Relaxed crystal structures

LiMnVF6 (P42nm), relaxed in r2SCAN+U:
{"group": "P4_2nm", "cell": {"a": 4.722, "c": 9.403}, "sites": [["Li", "2a", 0, 0, 0], ["Mn", "2a", 0, 0, 0.334], ["V", "2a", 0, 0, 0.6678], ["F", "4c", 0.1885, 0.1885, 0.8274], ["F", "4c", 0.1965, 0.1965, 0.5129], ["F", "4c", 0.2108, 0.2108, 0.165]]}

LiNiVF6 (P42nm), relaxed in r2SCAN+U:
{"group": "P4_2nm", "cell": {"a": 4.63, "c": 9.116}, "sites": [["Li", "2a", 0, 0, 0], ["Ni", "2a", 0, 0, 0.3334], ["V", "2a", 0, 0, 0.6678], ["F", "4c", 0.1961, 0.1961, 0.8294], ["F", "4c", 0.195, 0.195, 0.5048], ["F", "4c", 0.2049, 0.2049, 0.1684]]}

LiNiVF7 (C2221), relaxed in r2SCAN+U:
{"group": "C222_1", "cell": {"a": 20.077, "b": 4.767, "c": 4.59}, "sites": [["Ni", "4a", 0.5641, 0, 0], ["V", "4a", 0.8606, 0, 0], ["Li", "4a", 0.7134, 0, 0], ["F", "4b", 0, 0.3249, 0.25], ["F", "8c", 0.0795, 0.827, 0.2693], ["F", "8c", 0.141, 0.3088, 0.2356], ["F", "8c", 0.2076, 0.8295, 0.2923]]}

LiNiVF7 (C2), relaxed in PBE+U:
{"group": "C2", "cell": {"a": 4.793, "b": 21.014, "c": 4.68, "beta": 89.11}, "sites": [["Li", "2a", 0, 0.5604, 0], ["V", "2b", 0, 0.1402, 0.5], ["Ni", "2a", 0, 0.7154, 0], ["Li", "2b", 0, 0.2894, 0.5], ["Ni", "2a", 0, 0.8598, 0], ["V", "2b", 0, 0.4356, 0.5], ["F", "4c", 0.3537, 0.9958, 0.2667], ["F", "4c", 0.8161, 0.0858, 0.28], ["F", "4c", 0.3013, 0.1428, 0.2251], ["F", "4c", 0.8221, 0.2091, 0.3001], ["F", "4c", 0.3139, 0.287, 0.2071], ["F", "4c", 0.8228, 0.3658, 0.2912], ["F", "4c", 0.2967, 0.4275, 0.2468]]}

NiV2F12 (R-3), relaxed in r2SCAN+U:
{"group": "R-3", "cell": {"a": 4.916, "c": 26.86}, "sites": [["Ni", "3a", 0, 0, 0], ["V", "6c", 0, 0, 0.2467], ["F", "18f", 0.3561, 0.0565, 0.0429], ["F", "18f", 0.9727, 0.6221, 0.1198]]}
